Relaxed structures: P63/mmc Sr(10-10) on F-43m InP(111)A

2 cells of Sr(10-10) on 4 of InP(111)A, with [1-213] along [10-1]; the film is strained by +1.5% and −2.6% in the plane and +0.7% along its normal. The learned potential PET-MAD placed the film on the substrate, for up to three pairs of terminations. DFT then relaxed up to 6 Å on each side of the interface, with the rest of the substrate held and the rest of the film rigid, and the same atoms of each slab alone.

The interface (In28P28Sr16), relaxed in r2SCAN+rVV10:
72
Lattice="8.3241 0 0 4.162 7.2089 0 0 0 50.4" pbc="T T F"
P 4.209 2.432 7.303
P 8.28 2.431 7.3
P 6.242 5.951 7.3
In 0.385 0.223 8.401
In 3.786 0.215 8.394
In 2.081 3.165 8.4
In 6.245 3.604 8.376
P 6.245 3.603 10.937
P 10.407 3.626 10.911
P 8.344 7.197 10.909
P 12.468 7.197 10.911
In 2.082 1.201 11.776
In 6.243 1.217 11.761
In 4.178 4.798 11.761
In 8.311 4.798 11.761
P 2.081 1.202 14.317
P 6.243 1.202 14.317
P 4.162 4.806 14.317
P 8.324 4.806 14.317
In 4.162 2.403 15.166
In 8.324 2.403 15.166
In 6.243 6.007 15.166
In 10.405 6.007 15.166
P 4.162 2.403 17.715
P 8.324 2.403 17.715
P 6.243 6.007 17.715
P 10.405 6.007 17.715
In 0 0 18.565
In 4.162 0 18.565
In 2.081 3.604 18.565
In 6.243 3.604 18.565
P 0 0 21.113
P 4.162 0 21.113
P 2.081 3.604 21.113
P 6.243 3.604 21.113
In 2.081 1.202 21.963
In 6.243 1.202 21.963
In 4.162 4.806 21.963
In 8.324 4.806 21.963
P 2.081 1.202 24.512
P 6.243 1.202 24.512
P 4.162 4.806 24.512
P 8.324 4.806 24.512
In 4.165 2.399 25.336
In 6.244 6.006 25.321
In 8.319 2.407 25.388
In 10.402 6.01 25.387
P 6.231 6.001 27.845
P 4.218 2.325 27.869
P 8.295 2.495 27.961
P 10.378 6.005 27.96
In 0.037 0.036 28.684
In 2.216 3.538 28.83
In 6.111 3.69 28.955
In 8.207 7.188 28.951
Sr 8.34 2.734 31.085
Sr 10.277 5.886 31.083
P 0.17 0.028 31.336
Sr 4.166 2.313 31.431
Sr 6.605 5.768 31.808
Sr 7.963 0.271 34.262
Sr 10.061 3.855 34.68
Sr 3.861 0.212 35.687
Sr 5.942 3.816 35.687
Sr 9.065 2.019 38.074
Sr 11.146 5.623 38.074
Sr 4.907 2.016 39.438
Sr 6.988 5.62 39.438
Sr 8.029 0.211 41.809
Sr 10.111 3.816 41.809
Sr 3.868 0.21 43.081
Sr 5.949 3.815 43.081

The strained slab of P63/mmc Sr(10-10) alone (Sr16), relaxed in r2SCAN+rVV10:
16
Lattice="8.3241 0 0 4.162 7.2089 0 0 0 25.6" pbc="T T F"
Sr 8.995 2.052 6.609
Sr 11.078 5.654 6.609
Sr 4.833 2.05 7.86
Sr 6.914 5.654 7.871
Sr 7.954 0.249 10.231
Sr 10.038 3.852 10.232
Sr 3.792 0.249 11.597
Sr 5.873 3.854 11.597
Sr 8.996 2.056 13.984
Sr 11.077 5.66 13.984
Sr 4.838 2.053 15.348
Sr 6.919 5.658 15.348
Sr 7.96 0.248 17.719
Sr 10.041 3.853 17.719
Sr 3.799 0.247 18.991
Sr 5.88 3.852 18.991

The interface (In28P28Sr16), relaxed in r2SCAN+rVV10:
72
Lattice="8.3241 0 0 4.162 7.2089 0 0 0 50.4" pbc="T T F"
In 2.091 1.187 7.042
P 10.403 6.005 8.121
P 4.055 2.339 8.337
P 8.444 2.329 8.329
P 6.247 6.134 8.341
In 6.249 3.601 8.854
In 10.407 3.769 9.264
In 8.472 7.127 9.269
In 12.339 7.119 9.265
P 6.243 3.603 11.549
P 2.084 3.61 11.794
P 4.159 7.205 11.793
P 8.328 7.207 11.795
In 2.081 1.202 12.562
In 6.243 1.202 12.562
In 4.162 4.806 12.562
In 8.324 4.806 12.562
P 2.081 1.202 15.111
P 6.243 1.202 15.111
P 4.162 4.806 15.111
P 8.324 4.806 15.111
In 4.162 2.403 15.96
In 8.324 2.403 15.96
In 6.243 6.007 15.96
In 10.405 6.007 15.96
P 4.162 2.403 18.509
P 8.324 2.403 18.509
P 6.243 6.007 18.509
P 10.405 6.007 18.509
In 0 0 19.359
In 4.162 0 19.359
In 2.081 3.604 19.359
In 6.243 3.604 19.359
P 0 0 21.907
P 4.162 0 21.907
P 2.081 3.604 21.907
P 6.243 3.604 21.907
In 2.081 1.202 22.757
In 6.243 1.202 22.757
In 4.162 4.806 22.757
In 8.324 4.806 22.757
P 2.091 1.162 25.315
P 6.192 1.237 25.281
P 4.207 4.826 25.317
P 8.322 4.826 25.326
In 8.316 2.387 26.054
In 10.433 6.041 26.081
In 4.121 2.432 26.185
In 6.258 6.003 26.32
P 8.291 2.024 28.567
P 10.71 6.226 28.602
P 4.014 2.479 28.765
P 6.321 5.944 28.912
In 9.961 3.853 29.1
In 6.394 3.385 29.512
In 8.559 7.168 29.534
Sr 1.722 1.156 30.778
Sr 4.022 5.08 30.789
Sr 8.063 4.931 31.996
Sr 5.876 1.395 32.208
Sr 2.688 3.245 34.584
Sr 4.859 6.807 34.709
Sr 6.901 3.22 36.008
Sr 8.982 6.824 36.008
Sr 1.7 1.422 38.395
Sr 3.781 5.027 38.395
Sr 5.866 1.419 39.759
Sr 7.947 5.024 39.759
Sr 2.746 3.219 42.13
Sr 4.827 6.823 42.13
Sr 6.908 3.218 43.402
Sr 8.989 6.822 43.402
